Relaxed crystal structures

BaCa3Te4 (R-3m), relaxed in r2SCAN+rVV10:
{"group": "R-3m", "cell": {"a": 4.599, "c": 45.275}, "sites": [["Ba", "3a", 0, 0, 0], ["Ca", "6c", 0, 0, 0.246], ["Ca", "3b", 0, 0, 0.5], ["Te", "6c", 0, 0, 0.3815], ["Te", "6c", 0, 0, 0.127]]}

BaCa4Te5 (I4/m), relaxed in r2SCAN+rVV10:
{"group": "I4/m", "cell": {"a": 10.243, "c": 6.542}, "sites": [["Ba", "2a", 0, 0, 0], ["Ca", "8h", 0.1995, 0.3952, 0], ["Te", "2b", 0, 0, 0.5], ["Te", "8h", 0.314, 0.1059, 0]]}
